Relaxed structures from a DFT study of an O vacancy near the interface of HfO2/SiO2 on Si(001)

They can include metastable forms and reference structures, such as a clean host or a free molecule. Learned potentials proposed many of the starting structures, and made any amorphous part.

A periodic cell (H4Hf33O129Si122, charge +2), relaxed in r2SCAN:
288
Lattice="10.8885 0 0 0 10.8885 0 1.0762 -0.3654 37.9438" pbc="T T T"
O 2.858 2.731 0.15
Si 4.042 3.851 0.241
O 8.333 8.105 0.202
Si 9.475 9.261 0.214
Si 2.024 7.042 0.324
Si 1.597 1.726 0.386
Si 4.127 9.386 0.381
Si 7.53 1.794 0.515
Si 7.218 6.956 0.462
Si 9.208 3.583 0.562
Si 0.268 8.15 1.522
Si 2.852 0.052 1.596
Si 5.699 2.784 1.63
Si 8.507 0.024 1.689
Si 3.05 5.466 1.7
Si 5.656 8.196 1.724
Si 0.116 2.77 1.839
Si 8.339 5.379 1.782
Si 4.298 1.383 2.95
Si 1.586 4.162 3.044
Si 9.813 6.799 2.97
Si 1.553 9.536 2.977
Si 7.062 9.577 3.018
Si 6.95 4.106 3.139
Si 4.364 6.809 3.105
Si 9.802 1.3 3.174
Si 5.664 0.04 4.374
Si 2.961 2.749 4.371
Si 8.376 2.717 4.443
Si 0.244 5.499 4.433
Si 2.941 8.201 4.384
Si 8.437 8.176 4.361
Si 0.285 -0.041 4.486
Si 5.673 5.476 4.527
Si 1.637 1.385 5.779
Si 7.011 1.372 5.78
Si 4.284 4.093 5.797
Si 9.766 4.106 5.769
Si 7.09 6.848 5.793
Si 1.599 6.854 5.775
Si 9.768 9.508 5.788
Si 4.321 9.559 5.753
Si 8.399 0.011 7.126
Si 0.253 2.748 7.143
Si 2.946 5.487 7.147
Si 5.702 8.211 7.144
Si 2.991 0.038 7.167
Si 5.672 2.746 7.153
Si 8.43 5.47 7.173
Si 0.242 8.175 7.173
Si 4.349 1.4 8.54
Si 9.756 1.381 8.48
Si 1.599 4.135 8.508
Si 7.04 4.103 8.505
Si 4.338 6.83 8.493
Si 9.782 6.828 8.55
Si 1.612 9.549 8.502
Si 7.066 9.565 8.518
Si 11.103 0.006 9.847
Si 5.74 0.054 9.902
Si 8.395 2.732 9.876
Si 2.994 2.809 9.873
Si 5.692 5.471 9.883
Si 11.141 5.47 9.92
Si 3.002 8.208 9.873
Si 8.412 8.2 9.91
Si 1.598 1.403 11.105
Si 9.726 4.106 11.228
Si 7.033 6.835 11.249
Si 1.644 6.854 11.236
Si 4.401 9.557 11.222
Si 7.078 1.396 11.317
Si 4.366 4.135 11.301
Si 9.757 9.571 11.287
Si 3.016 0.118 12.444
Si 11.105 2.682 12.496
Si 8.374 5.475 12.629
Si 3.022 5.553 12.646
Si 11.174 8.214 12.605
Si 8.393 0.004 12.733
Si 5.735 2.775 12.708
Si 5.735 8.208 12.672
Si 1.588 4.077 13.744
Si 1.72 9.649 13.791
Si 9.802 6.837 13.929
Si 4.338 1.349 13.961
Si 9.825 1.364 14.004
Si 7.046 4.161 14.119
Si 4.311 6.955 14.097
Si 7.068 9.521 14.172
Si 2.708 2.585 15.127
Si 10.996 5.216 15.112
Si 0.635 0.247 15.235
Si 8.761 3.003 15.304
Si 3.348 8.823 15.262
Si 5.171 10.448 15.274
Si 5.908 5.847 15.433
Si 8.348 7.896 15.462
O 1.641 1.463 15.655
O 9.9 4.123 15.715
O 7.167 6.824 15.773
H 0.917 5.855 16.17
O 3.176 3.415 16.44
O 11.304 10.315 16.631
H 5.453 -0.008 16.672
O 8.205 2.279 16.659
O 2.586 8.709 16.73
O 5.205 5.641 16.885
O 9.08 8.153 16.907
Si 1.402 9.435 17.6
Si 2.744 3.471 18.009
O 6.653 3.852 17.979
O 10.186 5.978 17.987
Si 7.952 2.91 18.145
O 1.22 4.059 18.138
Si 9.919 7.564 18.179
Si 5.43 4.873 18.296
O 11.342 8.324 18.284
O 9.395 3.545 18.542
O 2.862 1.975 18.593
O 3.951 4.317 18.7
Si 10.655 4.583 18.7
O 2.112 10.342 18.73
O 7.452 1.801 19.206
O 5.982 5.749 19.547
O 6.755 10.149 19.544
Si 2.234 0.851 19.558
O 9.074 7.809 19.554
O 0.734 1.395 19.885
Si 7.681 0.495 20.098
O 9.287 0.31 20.183
O 10.815 4.85 20.27
O 3.094 0.638 20.903
Si 10.487 1.072 20.957
O 7.826 4.282 21.012
Si 6.445 5.159 21.034
Si 8.986 7.937 21.154
Hf 5.886 9.489 21.191
O 5.23 4.105 21.462
O 3.26 5.85 21.574
O 7.122 0.447 21.655
O 4.322 8.294 21.718
O 7.417 8.299 21.689
O 10.025 2.399 21.829
Hf 9.69 4.457 21.789
O 1.625 7.939 21.874
O 9.941 8.946 21.878
O 9.141 6.518 21.958
O 11.065 0.255 22.224
O 2.803 3.196 22.191
Si 3.829 4.44 22.166
Si 3.061 7.333 22.189
O 5.014 10.594 22.67
Hf 3.217 1.083 22.867
O 11.24 4.819 23.132
Hf 11.523 9.238 23.051
Hf 7.434 6.639 23.266
O 2.53 10.004 23.355
Hf 6.499 0.876 23.654
O 1.54 1.812 23.707
O 4.932 2.105 23.698
O 3.736 4.73 23.808
O 6.4 5.021 23.79
Hf 10.409 1.547 23.874
O 8.302 2 23.897
O 8.798 4.826 23.891
O 3.266 7.333 23.891
O 5.796 7.606 24.008
Hf 4.348 9.232 24.137
Hf 1.815 3.828 24.151
O 11.404 7.786 24.522
Hf 10.334 5.999 24.699
O 8.658 7.399 24.726
O 10.569 10.628 24.668
O 6.232 10.112 24.817
Hf 7.449 3.613 24.945
Hf 4.966 5.947 24.962
O 3.73 0.396 25.118
O 10.936 3.055 25.218
O 1.299 5.478 25.454
O 6.561 1.626 25.635
O 5.551 4.058 25.847
O 2.686 3.009 25.87
Hf 2.051 7.326 25.907
Hf 4.549 2.246 26.008
O 3.642 8.748 25.994
O 6.627 6.243 26.306
O 3.655 6.045 26.459
O 8.554 9.705 26.489
O 9.717 5.976 26.583
Hf 8.227 7.532 26.743
Hf 10.445 10.434 26.725
O 1.413 0.769 26.833
O 1.168 9.094 26.795
Hf 6.751 10.578 26.762
O 7.946 3.711 26.853
Hf 2.954 10.436 26.884
O 9.882 1.458 26.992
Hf 0.888 2.705 27.111
O 4.732 0.615 27.407
O 6.429 8.739 27.553
Hf 6.424 4.801 27.811
O 1.8 6.907 28.001
O 4.979 3.181 28.054
O 9.849 7.886 28.052
O 7.311 0.981 28.22
O 10.348 3.893 28.178
Hf 8.824 2.469 28.348
O 2.253 3.756 28.282
Hf 3.18 5.539 28.441
O 7.92 6.08 28.512
Hf 9.858 5.822 28.745
O 5.113 6.219 28.799
O 2.686 9.652 28.824
O 10.544 10.324 28.823
Hf 11.599 8.499 28.939
Hf 5.616 1.648 29.235
O 0.89 1.845 29.321
O 7.216 3.398 29.374
Hf 5.708 8.189 29.368
O 5.374 10.366 29.72
O 3.688 1.416 29.876
O 11.016 6.899 30.095
O 9.24 1.869 30.249
Hf 2.337 2.913 30.172
O 2.886 5.062 30.346
O 7.308 8.102 30.37
Hf 10.845 0.47 30.549
Hf 3.521 10.269 30.486
O 9.476 4.633 30.72
O 4.309 8.349 30.826
O 11.742 9.333 30.847
O 5.794 2.457 31.218
Hf 7.868 3.212 31.361
O 1.898 0.814 31.589
O 1.014 3.657 31.6
Si 10.532 4.461 31.923
Si 7.66 8.358 31.928
O 3.451 3.33 32.057
O 7.033 4.894 32.067
Hf 11.117 7.822 32.101
O 9.837 0.067 32.246
O 2.343 7.164 32.242
O 9.124 7.804 32.193
O 7.423 9.914 32.274
Hf 2.462 5.139 32.429
Si 4.784 2.553 32.498
O 7.76 1.674 32.6
O 11.189 5.769 32.596
O 3.179 9.792 32.653
O 6.449 7.558 32.764
Si 8.364 0.212 32.888
O 4.219 1.079 32.899
O 4.684 5.896 32.933
Hf 4.017 7.9 32.922
Si 2.71 0.43 32.968
O 9.735 3.545 33.04
Si 6.333 5.899 33.087
O 5.407 3.28 33.823
O 11.172 8.675 33.899
O 1.904 0.727 34.306
O 2.393 5.163 34.4
O 8.22 0.032 34.517
O 7.154 5.799 34.501
Si 9.959 3.402 34.693
O 3.38 7.588 34.789
O 11.481 2.841 35.055
O 8.768 2.476 35.24
O 9.233 7.434 35.236
O 3.461 2.508 35.33
Si 5.087 2.766 35.347
O 9.614 4.875 35.259
Si 10.733 8.103 35.328
Si 1.931 1.918 35.415
Si 8.464 6.023 35.445
Si 2.41 6.423 35.406
Si 7.786 1.212 35.528
O 6.174 1.545 35.521
O 11.798 6.953 35.733
O 5.421 3.787 36.587
O 10.79 9.203 36.568
O 1.849 1.247 36.9
O 2.866 5.875 36.881
O 8.144 0.758 37.038
O 7.865 5.966 36.965
H 5.853 9.595 37.119
H 10.791 3.666 37.194
O 4.122 7.882 37.862

A periodic cell (H4Hf33O129Si122), relaxed in r2SCAN:
288
Lattice="10.8885 0 0 0 10.8885 0 1.0762 -0.3654 37.9438" pbc="T T T"
O 2.842 2.733 0.122
O 8.303 8.118 0.17
Si 9.461 9.26 0.234
Si 4.031 3.848 0.262
Si 2.002 7.043 0.342
Si 1.586 1.729 0.397
Si 4.092 9.39 0.409
Si 7.508 1.793 0.537
Si 7.198 6.965 0.47
Si 9.175 3.58 0.584
Si 0.237 8.142 1.523
Si 2.816 0.055 1.61
Si 5.669 2.775 1.633
Si 8.48 0.019 1.693
Si 3.024 5.464 1.699
Si 5.626 8.192 1.726
Si 0.093 2.765 1.836
Si 8.301 5.386 1.785
Si 4.26 1.387 2.972
Si 9.772 6.802 2.991
Si 1.512 9.535 2.992
Si 7.022 9.58 3.034
Si 6.912 4.109 3.146
Si 1.549 4.166 3.059
Si 4.327 6.811 3.12
Si 9.767 1.304 3.186
Si 5.617 0.037 4.382
Si 8.331 2.719 4.442
Si 2.915 2.752 4.377
Si 0.202 5.501 4.439
Si 2.897 8.2 4.386
Si 8.391 8.178 4.367
Si 0.24 -0.041 4.492
Si 5.631 5.475 4.53
Si 1.588 1.388 5.795
Si 6.958 1.381 5.792
Si 4.234 4.098 5.811
Si 9.713 4.111 5.783
Si 1.548 6.863 5.792
Si 7.039 6.852 5.808
Si 9.715 9.515 5.803
Si 4.266 9.56 5.77
Si 8.342 0.02 7.126
Si 11.082 2.749 7.145
Si 2.892 5.493 7.147
Si 5.643 8.21 7.148
Si 2.931 0.038 7.177
Si 5.61 2.748 7.163
Si 8.372 5.473 7.181
Si 11.073 8.181 7.183
Si 9.694 1.386 8.498
Si 1.538 4.142 8.511
Si 6.975 4.107 8.523
Si 4.27 6.837 8.511
Si 1.544 9.557 8.528
Si 7.001 9.578 8.52
Si 4.278 1.406 8.563
Si 9.718 6.838 8.568
Si 11.032 0.015 9.868
Si 5.671 0.052 9.902
Si 8.328 2.734 9.883
Si 2.904 2.811 9.886
Si 5.616 5.472 9.888
Si 11.08 5.47 9.914
Si 2.929 8.21 9.888
Si 8.341 8.225 9.909
Si 1.5 1.423 11.156
Si 9.672 4.107 11.232
Si 6.954 6.86 11.24
Si 4.322 9.574 11.241
Si 7.003 1.391 11.327
Si 4.276 4.138 11.311
Si 1.563 6.853 11.257
Si 9.676 9.589 11.318
Si 2.941 0.136 12.456
Si 10.99 2.687 12.558
Si 8.325 5.51 12.567
Si 11.092 8.222 12.614
Si 5.643 2.762 12.69
Si 2.925 5.541 12.664
Si 5.644 8.208 12.673
Si 8.309 0.024 12.774
Si 1.496 4.07 13.806
Si 1.625 9.675 13.798
Si 9.711 6.846 13.943
Si 4.248 1.364 14.001
Si 6.988 4.195 14.005
Si 9.676 1.406 14.124
Si 4.218 6.95 14.107
Si 6.967 9.519 14.189
Si 10.891 5.23 15.138
Si 0.525 0.255 15.243
Si 2.616 2.576 15.189
Si 5.849 5.793 15.335
Si 3.236 8.812 15.261
Si 5.062 10.433 15.29
Si 8.576 3.114 15.37
Si 8.227 7.882 15.463
O 1.559 1.436 15.716
O 9.782 4.166 15.786
O 7.041 6.815 15.796
H 0.804 5.892 16.191
O 3.082 3.394 16.515
O 11.164 10.275 16.614
H 5.346 -0.037 16.694
O 7.791 2.651 16.731
O 5.223 5.294 16.74
O 2.448 8.661 16.726
O 8.942 8.113 16.939
Si 1.277 9.419 17.582
O 10.063 5.928 18.008
Si 2.663 3.539 18.074
O 1.097 4.047 18.159
Si 9.808 7.515 18.179
Si 7.721 2.965 18.334
Si 5.304 5.113 18.343
O 11.209 8.319 18.309
O 6.568 4.098 18.638
O 2.022 10.379 18.649
O 2.781 2.072 18.74
O 9.249 3.487 18.68
O 3.818 4.504 18.732
Si 10.524 4.531 18.724
O 7.294 1.589 19.091
O 5.583 6.552 19.103
Si 2.094 0.853 19.543
O 8.941 7.678 19.586
O 11.443 1.307 19.824
O 6.707 9.844 19.871
Si 7.483 0.382 20.2
O 9.127 0.227 20.277
O 10.746 4.844 20.285
Hf 6.061 7.964 20.445
O 2.872 0.594 20.919
Si 10.365 0.993 20.963
Si 9.128 7.853 21.189
O 5.172 4.086 21.394
O 7.839 4.139 21.39
O 3.169 5.777 21.526
O 4.465 8.092 21.618
O 7.115 0.918 21.673
Si 6.505 5.003 21.663
O 10.178 8.865 21.717
O 1.746 7.966 21.85
O 7.617 8.213 21.813
O 10.064 2.36 21.858
Hf 9.767 4.398 21.872
Si 3.76 4.383 22.104
O 9.302 6.473 22.064
O 11.016 0.218 22.243
O 2.756 3.144 22.164
Si 3.124 7.265 22.154
O 4.958 10.66 22.7
Hf 3.265 1.012 22.805
Hf 0.732 9.237 23.043
O 11.288 4.767 23.198
Hf 7.647 6.784 23.428
O 2.584 9.972 23.399
Hf 6.469 0.864 23.522
O 6.461 5.003 23.46
O 4.945 2.167 23.706
O 3.773 4.693 23.747
O 1.595 1.752 23.76
O 3.4 7.28 23.832
Hf 10.469 1.501 23.884
O 8.427 2.022 23.978
O 8.832 4.941 24.047
O 5.902 7.591 24.028
Hf 4.516 9.235 24.032
Hf 1.876 3.752 24.176
O 11.55 7.77 24.51
O 10.638 10.576 24.687
Hf 10.483 6.003 24.754
O 8.861 7.546 24.791
O 6.322 10.086 24.781
Hf 7.549 3.582 24.924
Hf 5.021 5.906 24.86
O 3.788 0.435 25.143
O 11.008 3.057 25.251
O 1.433 5.476 25.472
O 6.615 1.604 25.608
O 5.652 4.068 25.712
Hf 4.62 2.227 25.914
O 2.754 3.019 25.898
Hf 2.19 7.348 25.892
O 3.733 8.773 25.924
O 6.821 6.186 26.119
O 3.816 6.061 26.41
O 8.629 9.738 26.535
O 9.842 6 26.621
Hf 10.539 10.428 26.736
Hf 6.813 10.612 26.702
O 1.486 0.759 26.84
O 8.023 3.684 26.833
Hf 8.327 7.584 26.788
O 1.263 9.08 26.801
Hf 3.048 10.44 26.846
O 9.963 1.447 27.01
Hf 0.957 2.694 27.121
O 4.812 0.646 27.398
O 6.505 8.732 27.512
Hf 6.522 4.828 27.728
O 5.059 3.267 27.999
O 1.963 6.921 27.992
O 9.938 7.909 28.075
O 7.368 1.004 28.2
O 10.41 3.896 28.191
Hf 8.893 2.461 28.345
O 2.31 3.761 28.289
Hf 3.305 5.511 28.412
O 7.987 6.111 28.465
O 5.225 6.245 28.739
Hf 9.933 5.822 28.753
O 2.782 9.666 28.82
O 10.646 10.318 28.834
Hf 0.83 8.495 28.94
Hf 5.677 1.705 29.179
O 0.951 1.852 29.325
O 7.285 3.425 29.346
Hf 5.77 8.223 29.336
O 5.455 10.394 29.7
O 3.761 1.45 29.849
O 11.126 6.886 30.078
O 9.304 1.879 30.247
Hf 2.398 2.926 30.168
O 3.004 5.075 30.322
O 7.367 8.116 30.34
Hf 10.916 0.472 30.549
Hf 3.615 10.298 30.473
O 9.529 4.661 30.715
O 4.386 8.371 30.814
O 0.929 9.335 30.851
O 5.846 2.495 31.195
Hf 7.921 3.225 31.344
O 1.967 0.832 31.573
O 1.072 3.7 31.576
Si 10.585 4.486 31.921
Si 7.719 8.366 31.9
O 3.499 3.34 32.054
O 7.089 4.907 32.052
O 9.185 7.809 32.147
Hf 11.179 7.84 32.109
O 9.892 0.077 32.24
O 2.403 7.183 32.224
O 7.484 9.919 32.253
Hf 2.527 5.16 32.414
Si 4.844 2.575 32.487
O 7.806 1.679 32.569
O 11.241 5.791 32.599
O 3.245 9.809 32.642
O 6.513 7.566 32.74
Si 8.414 0.223 32.877
O 4.286 1.09 32.868
O 4.739 5.913 32.909
Hf 4.075 7.917 32.915
Si 2.775 0.447 32.957
O 9.788 3.559 33.025
Si 6.387 5.909 33.072
O 5.447 3.298 33.82
O 11.193 8.697 33.896
O 1.952 0.74 34.283
O 2.454 5.182 34.377
O 8.252 0.046 34.501
O 7.191 5.806 34.488
Si 9.996 3.411 34.688
O 3.429 7.597 34.77
O 11.519 2.849 35.035
O 8.797 2.483 35.207
O 9.644 4.884 35.246
O 9.264 7.437 35.213
O 3.493 2.514 35.303
Si 10.758 8.115 35.332
Si 1.966 1.921 35.412
Si 5.118 2.78 35.35
Si 2.454 6.435 35.402
Si 7.816 1.222 35.523
O 6.205 1.555 35.493
Si 8.493 6.03 35.45
O 11.834 6.961 35.687
O 5.436 3.785 36.597
O 10.807 9.196 36.576
O 1.865 1.245 36.883
O 2.88 5.885 36.873
O 8.166 0.775 37.028
O 7.876 5.971 36.953
H 5.818 9.607 37.147
H 10.737 3.638 37.197
O 4.086 7.894 37.862

A periodic cell (H4Hf33O129Si122, charge +2), relaxed in r2SCAN:
288
Lattice="10.8885 0 0 0 10.8885 0 1.0762 -0.3654 37.9438" pbc="T T T"
O 2.875 2.736 0.112
O 8.349 8.111 0.178
Si 9.481 9.278 0.248
Si 4.051 3.867 0.261
Si 1.611 1.744 0.402
Si 2.031 7.069 0.362
Si 4.135 9.398 0.405
Si 7.536 1.812 0.545
Si 7.225 6.977 0.489
Si 9.214 3.595 0.587
Si 0.277 8.175 1.535
Si 2.86 0.068 1.602
Si 5.706 2.805 1.636
Si 8.517 0.04 1.7
Si 3.064 5.482 1.704
Si 5.669 8.214 1.738
Si 0.137 2.787 1.844
Si 8.347 5.4 1.79
Si 4.312 1.398 2.966
Si 9.826 6.814 2.991
Si 1.571 9.554 2.999
Si 7.076 9.592 3.042
Si 1.603 4.179 3.064
Si 4.383 6.819 3.124
Si 9.825 1.314 3.185
Si 6.967 4.12 3.155
Si 5.68 0.056 4.38
Si 8.4 2.73 4.44
Si 2.98 2.767 4.374
Si 0.266 5.518 4.438
Si 2.963 8.215 4.387
Si 8.455 8.193 4.369
Si 0.307 -0.019 4.499
Si 5.697 5.492 4.537
Si 1.664 1.409 5.799
Si 7.039 1.385 5.787
Si 4.308 4.104 5.812
Si 9.79 4.119 5.778
Si 1.623 6.871 5.787
Si 7.114 6.865 5.812
Si 9.79 9.522 5.802
Si 4.343 9.571 5.767
Si 8.424 0.024 7.127
Si 2.973 5.505 7.144
Si 3.021 0.056 7.169
Si 0.278 2.773 7.151
Si 5.708 2.759 7.15
Si 8.461 5.484 7.174
Si 0.27 8.19 7.175
Si 5.728 8.228 7.152
Si 4.397 1.408 8.546
Si 9.785 1.391 8.486
Si 7.075 4.115 8.514
Si 1.628 4.167 8.524
Si 4.361 6.843 8.505
Si 1.643 9.566 8.507
Si 7.099 9.577 8.535
Si 9.815 6.84 8.561
Si 11.134 0.017 9.842
Si 3.043 2.831 9.847
Si 5.778 0.059 9.916
Si 8.431 2.74 9.872
Si 0.289 5.506 9.941
Si 5.728 5.487 9.874
Si 3.029 8.227 9.871
Si 8.449 8.21 9.913
Si 1.66 1.415 11.075
Si 9.77 4.107 11.23
Si 4.44 9.549 11.241
Si 7.125 1.403 11.335
Si 4.398 4.155 11.293
Si 7.069 6.84 11.255
Si 1.665 6.92 11.277
Si 9.799 9.578 11.298
Si 3.048 0.122 12.419
Si 11.191 2.689 12.454
Si 8.409 5.468 12.605
Si 3.07 5.6 12.622
Si 8.451 0 12.741
Si 5.764 2.79 12.691
Si 5.774 8.199 12.689
Si 11.204 8.285 12.682
Si 1.62 4.141 13.714
Si 4.389 1.312 13.942
Si 9.805 6.835 13.932
Si 1.783 9.761 13.896
Si 9.934 1.374 13.967
Si 7.082 4.153 14.108
Si 4.338 6.947 14.135
Si 7.113 9.521 14.185
Si 2.864 2.708 15.009
Si 11.003 5.225 15.111
Si 8.828 2.977 15.198
Si 3.412 8.834 15.287
Si 5.228 10.446 15.3
Si 0.693 0.368 15.376
Si 5.913 5.781 15.434
Si 8.316 7.846 15.448
O 9.939 4.094 15.714
O 7.106 6.822 15.841
O 1.612 1.787 15.985
H 0.905 5.845 16.199
O 8.409 2.071 16.521
O 3.271 3.399 16.473
H 5.492 0.036 16.688
O 2.655 8.715 16.772
O 0.547 10.431 16.788
O 5.277 5.397 16.929
O 9.086 8.071 16.889
Si 2.123 2.748 17.413
O 7.421 4.14 17.602
Si 1.446 9.35 17.65
Si 8.188 2.76 17.963
O 1.092 3.832 17.98
O 10.121 5.847 18.045
Si 9.912 7.463 18.143
Si 6.068 4.802 18.19
O 11.362 8.18 18.181
O 2.726 1.739 18.482
O 9.592 3.198 18.616
Si 10.631 4.442 18.704
O 2.091 10.12 18.926
O 7.415 1.758 18.974
O 5.482 3.627 19.192
O 6.418 5.76 19.513
O 9.099 7.841 19.513
O 6.663 10.153 19.492
Si 2.191 0.696 19.616
O 0.702 1.262 19.936
Si 7.573 0.528 20
O 9.176 0.316 20.166
O 10.78 4.733 20.276
Si 6.259 4.38 20.471
O 3.122 0.655 20.919
Si 10.387 1.03 20.962
O 7.692 3.959 21.062
Si 8.849 7.877 21.087
Hf 5.774 9.523 21.141
O 6.981 0.548 21.553
O 3.103 5.89 21.577
O 4.24 8.302 21.62
O 7.277 8.266 21.624
O 5.186 4.351 21.651
O 9.995 2.373 21.832
Hf 9.59 4.406 21.787
O 8.822 6.382 21.771
O 1.538 7.997 21.859
O 9.795 8.739 22.01
O 10.875 0.173 22.239
O 2.77 3.234 22.223
Si 3.717 4.535 22.221
Si 2.976 7.394 22.164
O 4.969 10.592 22.678
Hf 3.177 1.099 22.896
O 11.151 4.809 23.116
Hf 11.424 9.225 23.08
Hf 7.455 6.758 23.354
O 2.457 10.024 23.356
Hf 6.459 0.906 23.624
O 1.455 1.807 23.65
O 4.896 2.13 23.669
O 3.644 4.807 23.849
O 6.384 5.151 23.758
Hf 10.342 1.541 23.892
O 8.254 2.037 23.875
O 8.759 4.874 23.901
O 3.219 7.399 23.862
O 5.751 7.684 24.001
Hf 1.742 3.825 24.154
Hf 4.287 9.281 24.161
O 11.351 7.771 24.552
O 10.521 10.631 24.697
Hf 10.313 5.975 24.756
O 8.63 7.436 24.758
O 6.206 10.159 24.815
Hf 7.382 3.659 24.922
Hf 4.93 6.008 24.956
O 3.691 0.416 25.104
O 10.894 3.066 25.221
O 1.273 5.474 25.461
O 6.516 1.669 25.608
O 2.643 3.002 25.844
O 5.502 4.102 25.799
Hf 2.013 7.348 25.933
Hf 4.521 2.278 26.015
O 3.598 8.772 26.012
O 6.597 6.283 26.3
O 3.623 6.087 26.459
O 8.519 9.723 26.511
O 9.69 6.011 26.62
O 1.379 0.787 26.835
O 7.907 3.748 26.818
Hf 8.191 7.57 26.815
O 1.13 9.113 26.811
Hf 10.408 10.458 26.762
Hf 6.711 10.609 26.762
Hf 2.916 10.459 26.911
O 9.849 1.484 27
Hf 0.86 2.723 27.139
O 4.704 0.631 27.393
O 6.397 8.77 27.563
Hf 6.398 4.834 27.807
O 4.974 3.196 28.017
O 1.765 6.93 28.004
O 9.806 7.917 28.097
O 7.278 1.023 28.203
O 10.317 3.927 28.177
O 2.247 3.775 28.271
Hf 8.789 2.505 28.352
Hf 3.152 5.566 28.456
O 7.882 6.122 28.515
Hf 9.829 5.844 28.796
O 5.087 6.241 28.794
O 2.657 9.687 28.838
O 10.518 10.35 28.842
Hf 11.574 8.524 28.971
Hf 5.591 1.676 29.247
O 0.866 1.881 29.309
O 7.196 3.451 29.363
Hf 5.675 8.219 29.389
O 5.356 10.409 29.725
O 3.662 1.453 29.855
O 11.011 6.914 30.104
O 9.216 1.907 30.236
Hf 2.31 2.948 30.186
O 2.853 5.084 30.343
O 7.278 8.128 30.379
Hf 3.504 10.308 30.506
Hf 10.824 0.505 30.569
O 9.461 4.674 30.722
O 4.279 8.387 30.825
O 11.709 9.361 30.864
O 5.768 2.501 31.207
Hf 7.845 3.25 31.38
O 1.878 0.848 31.58
O 0.988 3.683 31.607
Si 10.511 4.492 31.938
Si 7.641 8.383 31.94
O 3.433 3.361 32.054
O 7.008 4.93 32.068
Hf 11.103 7.855 32.147
O 9.811 0.112 32.246
O 9.109 7.827 32.18
O 2.329 7.189 32.251
O 7.41 9.94 32.274
Si 4.767 2.584 32.505
Hf 2.448 5.167 32.464
O 7.726 1.696 32.579
O 11.173 5.797 32.609
O 3.145 9.82 32.648
O 6.428 7.587 32.772
Si 8.337 0.244 32.901
O 4.202 1.095 32.855
O 4.664 5.928 32.94
Si 2.687 0.463 32.973
O 9.699 3.574 33.035
Hf 3.994 7.929 32.958
Si 6.316 5.927 33.108
O 5.394 3.298 33.825
O 11.142 8.714 33.918
O 1.884 0.762 34.303
O 2.384 5.197 34.414
O 8.197 0.066 34.52
O 7.14 5.827 34.509
Si 9.938 3.428 34.706
O 3.356 7.615 34.797
O 11.465 2.867 35.038
O 8.738 2.504 35.222
O 9.598 4.907 35.248
O 9.213 7.465 35.227
O 3.446 2.538 35.3
Si 1.918 1.947 35.432
Si 5.074 2.793 35.367
Si 2.39 6.449 35.444
Si 10.708 8.138 35.361
O 6.156 1.563 35.516
Si 8.449 6.053 35.47
Si 7.769 1.237 35.554
O 11.771 6.972 35.716
O 5.419 3.816 36.589
O 10.79 9.231 36.586
O 1.851 1.273 36.903
O 2.848 5.909 36.903
O 8.148 0.791 37.049
O 7.858 5.99 36.98
H 5.865 9.607 37.142
H 10.774 3.66 37.201
O 4.135 7.893 37.858
